Relaxed crystal structures

Nb3Te4 (P63/m), relaxed in PBE:
{"group": "P6_3/m", "cell": {"a": 10.835, "c": 3.641}, "sites": [["Nb", "6h", 0.489, 0.1021, 0.25], ["Te", "2c", "1/3", "2/3", 0.25], ["Te", "6h", 0.3397, 0.2728, 0.25]]}

Nb5C3Te4 (P-3m1), relaxed in PBE:
{"group": "P-3m1", "cell": {"a": 3.387, "c": 24.365}, "sites": [["C", "1a", 0, 0, 0], ["Nb", "2d", "1/3", "2/3", 0.0463], ["Te", "2d", "2/3", "1/3", 0.1309], ["Te", "2c", 0, 0, 0.3198], ["Nb", "2d", "1/3", "2/3", 0.4058], ["C", "2d", "2/3", "1/3", 0.447], ["Nb", "1b", 0, 0, 0.5]]}

Nb4C2Te3 (P-6m2), relaxed in PBE:
{"group": "P-6m2", "cell": {"a": 3.413, "c": 17.805}, "sites": [["Te", "1a", 0, 0, 0], ["Nb", "2h", "1/3", "2/3", 0.1214], ["C", "2i", "2/3", "1/3", 0.1815], ["Nb", "2g", 0, 0, 0.2439], ["Te", "2h", "1/3", "2/3", 0.3597]]}

Hf2Nb2C2Te3 (P-6m2), relaxed in PBE:
{"group": "P-6m2", "cell": {"a": 3.471, "c": 17.869}, "sites": [["Te", "1a", 0, 0, 0], ["Hf", "2h", "1/3", "2/3", 0.121], ["C", "2i", "2/3", "1/3", 0.1853], ["Nb", "2g", 0, 0, 0.2468], ["Te", "2h", "1/3", "2/3", 0.3605]]}

Nb5C3Te4 (P-3m1), relaxed in PBE:
{"group": "P-3m1", "cell": {"a": 3.364, "c": 23.576}, "sites": [["C", "1a", 0, 0, 0], ["Nb", "2d", "2/3", "1/3", 0.0481], ["Te", "2d", "1/3", "2/3", 0.1361], ["Te", "2d", "2/3", "1/3", 0.3111], ["Nb", "2d", "1/3", "2/3", 0.4005], ["C", "2d", "2/3", "1/3", 0.446], ["Nb", "1b", 0, 0, 0.5]]}

Nb6C3Te5 (P31m), relaxed in PBE:
{"group": "P31m", "cell": {"a": 5.815, "c": 10.622}, "sites": [["C", "3c", 0.3344, 0, 0.5], ["Nb", "3c", 0.6474, 0, 0.6048], ["Te", "2b", "1/3", "2/3", 0.8036], ["Nb", "1a", 0, 0, 0.3978], ["Nb", "2b", "1/3", "2/3", 0.3873], ["Te", "3c", 0.6713, 0, 0.1964]]}

Hf2Nb3C3Te4 (P3m1), relaxed in PBE:
{"group": "P3m1", "cell": {"a": 3.406, "c": 24.871}, "sites": [["C", "1a", 0, 0, 0], ["Nb", "1b", "1/3", "2/3", 0.0451], ["Te", "1c", "2/3", "1/3", 0.1276], ["Te", "1a", 0, 0, 0.3157], ["Nb", "1b", "1/3", "2/3", 0.3986], ["C", "1c", "2/3", "1/3", 0.4415], ["Hf", "1a", 0, 0, 0.4946], ["C", "1b", "1/3", "2/3", 0.5511], ["Hf", "1c", "2/3", "1/3", 0.5962], ["Te", "1a", 0, 0, 0.6854], ["Te", "1b", "1/3", "2/3", 0.8724], ["Nb", "1c", "2/3", "1/3", 0.9549]]}

Ta2Nb3C3Te4 (P3m1), relaxed in PBE:
{"group": "P3m1", "cell": {"a": 3.385, "c": 24.251}, "sites": [["C", "1a", 0, 0, 0], ["Nb", "1b", "1/3", "2/3", 0.0465], ["Te", "1c", "2/3", "1/3", 0.1316], ["Te", "1a", 0, 0, 0.3203], ["Nb", "1b", "1/3", "2/3", 0.4069], ["C", "1c", "2/3", "1/3", 0.449], ["Ta", "1a", 0, 0, 0.5008], ["C", "1b", "1/3", "2/3", 0.5543], ["Ta", "1c", "2/3", "1/3", 0.5955], ["Te", "1a", 0, 0, 0.6812], ["Te", "1b", "1/3", "2/3", 0.8684], ["Nb", "1c", "2/3", "1/3", 0.9534]]}

HfNb3C2Te4 (P-3m1), relaxed in PBE:
{"group": "P-3m1", "cell": {"a": 6.877, "c": 10.509}, "sites": [["C", "1a", 0, 0, 0], ["C", "3e", 0.5, 0, 0], ["Hf", "2d", "2/3", "1/3", 0.1131], ["Nb", "6i", 0.1664, 0.8336, 0.1053], ["Te", "2d", "1/3", "2/3", 0.2994], ["Te", "6i", 0.8363, 0.1637, 0.3072]]}

Nb4C2Te3 (P-6m2), relaxed in PBE:
{"group": "P-6m2", "cell": {"a": 3.382, "c": 18.056}, "sites": [["Te", "1a", 0, 0, 0], ["Nb", "2h", "1/3", "2/3", 0.1231], ["C", "2g", 0, 0, 0.1847], ["Nb", "2i", "2/3", "1/3", 0.2467], ["Te", "2h", "1/3", "2/3", 0.3617]]}

Nb7C3Te8 (P-3m1), relaxed in PBE:
{"group": "P-3m1", "cell": {"a": 3.45, "c": 39.272}, "sites": [["Nb", "1a", 0, 0, 0], ["Te", "2d", "1/3", "2/3", 0.0498], ["Te", "2d", "2/3", "1/3", 0.1574], ["Nb", "2d", "1/3", "2/3", 0.2093], ["C", "2c", 0, 0, 0.2374], ["Nb", "2d", "2/3", "1/3", 0.2656], ["Te", "2d", "1/3", "2/3", 0.3174], ["Te", "2d", "2/3", "1/3", 0.42], ["Nb", "2d", "1/3", "2/3", 0.4718], ["C", "1b", 0, 0, 0.5]]}

Ta2CTe2 (P-3m1), relaxed in PBE:
{"group": "P-3m1", "cell": {"a": 3.432, "c": 10.327}, "sites": [["C", "1a", 0, 0, 0], ["Ta", "2d", "1/3", "2/3", 0.1065], ["Te", "2d", "2/3", "1/3", 0.3031]]}

Nb8C4Te7 (P3m1), relaxed in PBE:
{"group": "P3m1", "cell": {"a": 6.782, "c": 10.524}, "sites": [["Te", "3d", 0.4994, 0.5006, 0.806], ["Nb", "3d", 0.1742, 0.8258, 0.6077], ["Nb", "1c", "2/3", "1/3", 0.6095], ["C", "3d", 0.8334, 0.1666, 0.5033], ["C", "1b", "1/3", "2/3", 0.5051], ["Nb", "1a", 0, 0, 0.4046], ["Nb", "3d", 0.4975, 0.5025, 0.3958], ["Te", "3d", 0.1668, 0.8332, 0.2003], ["Te", "1c", "2/3", "1/3", 0.2017]]}

Nb6C3Te5 (Cm), relaxed in PBE:
{"group": "Cm", "cell": {"a": 17.106, "b": 3.392, "c": 10.634, "beta": 90.04}, "sites": [["C", "2a", 0, 0, 0.5], ["C", "2a", 0.3347, 0, 0.5097], ["C", "2a", 0.6667, 0, 0.5055], ["Nb", "2a", 0.1124, 0, 0.6027], ["Nb", "2a", 0.4436, 0, 0.6087], ["Nb", "2a", 0.7778, 0, 0.6182], ["Te", "2a", 0.2079, 0, 0.8121], ["Te", "2a", 0.9035, 0, 0.809], ["Nb", "2a", 0.2242, 0, 0.399], ["Nb", "2a", 0.554, 0, 0.3965], ["Nb", "2a", 0.8875, 0, 0.3972], ["Te", "2a", 0.1108, 0, 0.1992], ["Te", "2a", 0.4429, 0, 0.1994], ["Te", "2a", 0.7759, 0, 0.2002]]}

Ta2Nb5C3Te8 (P-3m1), relaxed in PBE:
{"group": "P-3m1", "cell": {"a": 3.453, "c": 39.291}, "sites": [["Nb", "1a", 0, 0, 0], ["Te", "2d", "1/3", "2/3", 0.0497], ["Te", "2d", "2/3", "1/3", 0.1583], ["Ta", "2d", "1/3", "2/3", 0.2098], ["C", "2c", 0, 0, 0.237], ["Nb", "2d", "2/3", "1/3", 0.2659], ["Te", "2d", "1/3", "2/3", 0.3176], ["Te", "2d", "2/3", "1/3", 0.4201], ["Nb", "2d", "1/3", "2/3", 0.4719], ["C", "1b", 0, 0, 0.5]]}
